Relaxed surfaces of La2MgSiN4 (P21/m)

Miller indices refer to the conventional cell with roughly a = 7.8 Å, b = 5.7 Å, c = 10.1 Å, beta = 98.4°. A slab's termination, or an adsorbate's site, needn't be the most stable one. Unless it was free, the lattice is the bulk crystal's, which may come from another functional.

A (001) slab (16 La, 8 Mg, 32 N and 8 Si atoms), relaxed in r2SCAN+rVV10:
64
Lattice="5.6975 0 0 0 7.6093 0 0 0 35.0399" pbc="T T F"
Mg 1.448 6.672 8.001
La 1.138 2.375 8.408
N 1.13 4.728 8.389
N 5.611 0.098 8.746
N 2.784 0.297 8.757
La 4.462 5.448 8.924
N 4.459 2.668 9.184
Si 4.242 0.936 9.393
Mg 1.45 4.525 10.435
La 1.45 0.116 10.878
N 1.433 2.563 11.228
N 2.938 5.572 11.193
N 5.63 5.587 11.193
N 4.252 0.52 11.257
La 4.279 3.244 11.522
Si 4.274 6.417 11.873
Si 1.425 2.408 12.991
La 1.427 5.546 13.348
N 1.429 0.671 13.608
N 4.279 6.264 13.631
N 0.059 3.223 13.651
N 2.78 3.228 13.664
La 4.27 1.112 14.008
Mg 4.273 4.296 14.479
Si 1.427 0.279 15.412
N 1.428 6.15 15.774
La 1.418 3.352 15.954
N 0.065 1.05 16.143
N 2.786 1.051 16.146
La 4.278 6.552 16.512
N 4.285 4.109 16.579
Mg 4.274 2.035 17.077
Mg 1.433 5.579 17.912
N 1.422 3.505 18.409
La 1.429 1.062 18.477
N 2.921 6.564 18.842
N 5.642 6.565 18.846
La 4.289 4.263 19.035
N 4.279 1.465 19.214
Si 4.28 7.336 19.577
Mg 1.435 3.318 20.509
La 1.437 6.502 20.98
N 2.927 4.387 21.324
N 5.648 4.392 21.337
N 1.428 1.351 21.358
N 4.278 6.943 21.38
La 4.28 2.068 21.641
Si 4.282 5.207 21.997
Si 1.433 1.198 23.115
La 1.428 4.371 23.467
N 1.455 7.095 23.731
N 0.077 2.027 23.795
N 2.769 2.043 23.795
N 4.274 5.052 23.76
La 4.257 7.499 24.11
Mg 4.257 3.09 24.553
Si 1.465 6.679 25.595
N 1.248 4.947 25.805
La 1.245 2.167 26.064
N 2.923 7.318 26.231
N 0.096 7.516 26.243
N 4.577 2.887 26.599
La 4.569 5.24 26.58
Mg 4.259 0.942 26.987

A (100) slab (16 La, 8 Mg, 32 N and 8 Si atoms), relaxed in r2SCAN+rVV10:
64
Lattice="5.6975 0 0 0 10.1852 0 0 0 31.1381" pbc="T T F"
Mg 1.357 6.668 7.97
N 1.928 8.55 7.997
La 3.991 7.972 8.627
N 0.015 5.692 9.047
N 2.867 5.819 9.037
La 1.557 3.66 9.312
Mg 1.402 9.599 9.647
Si 4.272 5.232 9.851
N 4.11 3.511 10.111
N 1.382 1.478 10.223
La 4.248 0.94 10.638
N 5.586 8.785 10.792
N 2.881 8.742 10.862
La 1.367 6.585 11.037
N 4.288 6.254 11.49
Si 4.261 8.102 11.681
Si 1.379 2.095 11.853
N 1.394 3.924 11.978
La 4.218 3.631 12.523
N 2.753 1.46 12.679
N 5.682 1.479 12.663
La 1.376 9.336 12.849
N 4.299 8.661 13.379
N 1.413 6.522 13.54
Si 1.402 4.772 13.638
Mg 4.219 0.642 13.763
La 4.287 6.346 14.294
N 0.036 4.211 14.531
N 2.754 4.203 14.549
La 1.328 1.916 14.931
N 1.372 9.704 15.327
Mg 1.468 7.594 15.385
Mg 4.249 3.502 15.709
N 4.345 1.393 15.766
La 4.39 9.18 16.163
N 2.963 6.893 16.545
N 5.681 6.885 16.562
La 1.431 4.75 16.799
Mg 1.499 0.269 17.331
Si 4.316 6.324 17.456
N 4.305 4.575 17.554
N 1.419 2.435 17.715
La 4.342 1.76 18.245
N 0.036 9.617 18.431
N 2.964 9.636 18.414
La 1.5 7.465 18.571
N 4.324 7.172 19.115
Si 4.339 9.001 19.241
Si 1.457 2.994 19.413
N 1.429 4.843 19.604
La 4.351 4.511 20.057
N 2.836 2.354 20.232
N 0.131 2.311 20.302
La 1.47 10.156 20.456
N 4.336 9.618 20.871
N 1.608 7.585 20.982
Si 1.446 5.864 21.243
Mg 4.316 1.498 21.446
La 4.161 7.436 21.781
N 0.005 5.405 22.047
N 2.851 5.278 22.056
La 1.727 3.125 22.466
N 3.79 2.546 23.097
Mg 4.361 4.428 23.123

A (10-1) slab (16 La, 8 Mg, 32 N and 8 Si atoms), relaxed in r2SCAN+rVV10:
64
Lattice="5.6975 0 0 0 11.9716 0 0 0 29.2282" pbc="T T F"
La 4.273 2.047 7.973
N 1.424 2.566 7.957
La 1.424 4.713 8.565
N 4.273 4.05 9.065
Si 1.424 1.827 9.51
Mg 1.424 7.796 9.574
N 2.869 0.921 9.741
N 5.677 0.921 9.741
N 2.858 6.445 9.769
N 5.688 6.445 9.769
Si 4.273 5.521 10.03
Mg 4.273 11.614 10.244
N 1.424 9.342 10.771
N 1.424 3.111 10.879
La 4.273 8.374 10.998
La 4.273 2.616 11.163
La 1.424 11.517 11.469
La 1.424 5.604 11.779
N 4.273 5.118 11.875
N 4.273 10.622 12.043
Si 1.424 2.608 12.661
Mg 1.424 8.718 12.746
N 0.062 1.598 12.977
N 2.787 1.598 12.977
N 2.918 7.384 13.002
N 5.628 7.384 13.002
Si 4.273 6.334 13.239
Mg 4.273 0.292 13.352
N 1.424 3.996 13.758
La 4.273 3.32 14.323
La 4.273 9.349 14.273
N 1.424 10.111 14.354
La 1.424 0.509 14.906
N 4.273 5.689 14.874
La 1.424 6.451 14.955
N 4.273 11.805 15.47
Mg 1.424 3.537 15.876
Si 1.424 9.467 15.989
N 0.069 8.416 16.227
N 2.78 8.416 16.227
N 2.911 2.231 16.251
N 5.635 2.231 16.251
Mg 4.273 7.082 16.482
Si 4.273 1.221 16.567
N 1.424 5.178 17.185
La 4.273 10.197 17.449
N 1.424 10.682 17.353
La 4.273 4.284 17.759
La 1.424 1.213 18.065
La 1.424 7.427 18.23
N 4.273 0.718 18.349
N 4.273 6.458 18.457
Mg 1.424 4.187 18.984
Si 1.424 10.279 19.198
N 0.021 2.907 19.487
N 2.828 2.907 19.487
N 0.009 9.355 19.459
N 2.839 9.355 19.459
Si 4.273 2.001 19.718
Mg 4.273 8.004 19.654
N 1.424 11.75 20.163
La 4.273 11.087 20.663
N 4.273 1.263 21.271
La 1.424 1.782 21.256

A (011) slab (24 La, 12 Mg, 48 N and 12 Si atoms), relaxed in r2SCAN+rVV10:
96
Lattice="7.6093 0 0 -1.2039 11.6082 0 0 0 31.0035" pbc="T T F"
Mg 1.461 9.946 8.343
La 6.805 4.483 8.583
N 7.079 2.024 8.761
N 2.221 8.217 8.836
N 3.722 0.051 8.863
La 5.041 11.309 8.923
N 1.117 5.437 9.009
Mg 1.669 0.733 9.099
Si 1.135 7.066 9.544
N -0.253 10.457 9.571
N 4.541 4.647 9.843
La 4.342 7.083 9.756
N -0.584 7.57 9.88
La 4.205 1.894 10.298
Si -0.151 2.288 10.445
N 1.581 2.064 10.627
Si -0.925 9.159 10.578
N 4.923 9.474 10.807
N 6.961 3.919 11.126
La 2.114 4.418 11.057
N 1.992 6.964 11.125
N 6.519 1.078 11.219
La 2.246 9.478 11.155
Si 5.257 4.556 11.426
Mg 4.405 11.188 12.106
N 5.06 6.133 12.226
N -0.155 9.203 12.179
La 1.121 0.145 12.346
N 3.572 0.097 12.344
N 4.434 3.366 12.372
La -0.072 6.486 12.457
Mg 3.107 6.836 12.789
Mg 3.272 1.98 13.282
La 6.493 2.277 13.542
N 2.022 5.375 13.606
N 2.923 8.731 13.745
N 1.31 2.556 13.842
La 5.365 8.646 13.786
N 5.378 11.294 13.824
Mg 0.83 9.16 14.007
Si 1.198 4.165 14.508
La 4.351 4.484 14.699
N 7.069 4.741 14.786
N -0.149 7.613 14.796
N 4.393 1.882 14.96
La 3.059 10.882 15.04
N 0.261 10.949 15.188
Si 6.135 11.302 15.368
Si 6.676 6.321 15.636
N 4.94 6.674 15.816
N 2.013 4.133 16.043
La 2.143 6.741 15.964
N 6.946 1.275 16.217
N 5.351 10.01 16.207
La 2.055 1.531 16.304
Si 5.208 1.851 16.495
Mg 4.372 8.463 16.997
N 5.096 3.46 17.161
N -0.176 6.33 17.179
La -0.163 8.977 17.217
N 2.278 8.892 17.258
N 4.384 0.64 17.398
La -0.088 3.738 17.461
Mg 3.134 4.036 17.721
Mg 2.095 10.787 18.214
La 5.274 11.138 18.547
N 1.972 2.649 18.632
N 2.834 5.919 18.659
La 5.284 5.87 18.657
N 5.356 8.421 18.825
N 0.142 11.491 18.778
Mg 0.797 6.436 18.897
Si 1.148 1.459 19.578
N -0.114 4.937 19.785
La 2.956 8.146 19.848
La 4.291 1.597 19.947
N 7.054 2.096 19.878
N 3.209 10.659 19.879
N 0.279 8.15 20.197
N 4.825 3.951 20.376
Si 6.127 8.465 20.426
Si 6.556 3.727 20.559
La 2.2 4.121 20.706
N 5.786 10.054 21.124
N 1.864 1.368 21.161
La 0.86 10.54 21.247
N 5.454 7.166 21.433
Si 4.067 10.557 21.459
Mg 4.737 5.282 21.904
N 5.289 0.578 21.995
N 2.683 5.964 22.141
La 0.16 6.315 22.08
N 6.935 3.992 22.242
N 2.98 9.407 22.168
La 7.21 1.533 22.421
Mg 3.74 7.678 22.661

A (001) slab (24 La, 12 Mg, 48 N and 12 Si atoms), relaxed in r2SCAN+rVV10 with the first 38 atoms held:
96
Lattice="5.6975 0 0 0 7.6093 0 0 0 45.1537" pbc="T T F"
La 4.273 6.554 16.537
N 4.273 4.108 16.608
Mg 4.273 2.033 17.106
Mg 1.424 5.577 17.934
N 1.424 3.502 18.432
La 1.424 1.055 18.503
N 2.914 6.555 18.873
N 5.633 6.555 18.873
La 4.273 4.264 19.059
N 4.273 1.457 19.227
Si 4.273 7.334 19.605
Mg 1.424 3.317 20.529
La 1.424 6.492 21.001
N 1.424 1.343 21.367
N 2.907 4.39 21.369
N 5.64 4.39 21.369
N 4.273 6.945 21.41
La 4.273 2.077 21.661
Si 4.273 5.212 22.033
Si 1.424 1.194 23.12
La 1.424 4.329 23.493
N 1.424 7.069 23.743
N 0.058 2.015 23.784
N 2.791 2.015 23.784
N 4.273 5.062 23.787
La 4.273 7.523 24.153
Mg 4.273 3.088 24.625
Si 1.424 6.681 25.549
N 1.424 4.948 25.926
La 1.424 2.141 26.095
N 0.065 7.46 26.281
N 2.784 7.46 26.281
N 4.273 2.904 26.722
La 4.273 5.35 26.651
Mg 4.273 0.829 27.22
Mg 1.424 4.373 28.048
N 1.424 2.298 28.545
La 1.424 7.461 28.617
Mg 1.444 6.67 8.029
La 1.132 2.374 8.437
N 1.125 4.726 8.418
N 5.606 0.095 8.773
N 2.78 0.293 8.785
La 4.457 5.45 8.953
N 4.455 2.664 9.212
Si 4.237 0.934 9.421
Mg 1.446 4.524 10.463
La 1.445 0.114 10.906
N 2.933 5.571 11.221
N 5.625 5.586 11.22
N 4.247 0.518 11.286
N 1.428 2.562 11.254
La 4.276 3.243 11.548
Si 4.269 6.415 11.902
Si 1.422 2.407 13.017
La 1.423 5.544 13.375
N 1.424 0.67 13.633
N 0.057 3.223 13.679
N 2.778 3.225 13.69
N 4.275 6.262 13.659
La 4.267 1.112 14.034
Mg 4.269 4.294 14.507
Si 1.423 0.278 15.436
N 1.423 6.149 15.801
La 1.419 3.347 15.98
N 0.062 1.05 16.168
N 2.784 1.049 16.17
N 2.914 5.357 28.984
N 5.635 5.356 28.986
La 4.278 3.058 29.174
N 4.274 0.256 29.353
Si 4.274 6.128 29.717
Mg 1.428 2.111 30.647
La 1.43 5.294 31.12
N 1.423 0.144 31.494
N 2.92 3.18 31.463
N 5.641 3.182 31.475
N 4.273 5.736 31.521
La 4.275 0.862 31.778
Si 4.276 3.999 32.137
Si 1.428 7.6 33.252
La 1.422 3.163 33.606
N 0.073 0.82 33.933
N 2.764 0.835 33.933
N 4.269 3.844 33.899
N 1.45 5.887 33.868
La 4.253 6.291 34.247
Mg 4.252 1.881 34.691
Si 1.46 5.472 35.733
N 1.243 3.742 35.942
La 1.241 0.956 36.201
N 2.918 6.113 36.369
N 0.092 6.31 36.38
N 4.573 1.679 36.736
La 4.566 4.032 36.716
Mg 4.254 7.345 37.125
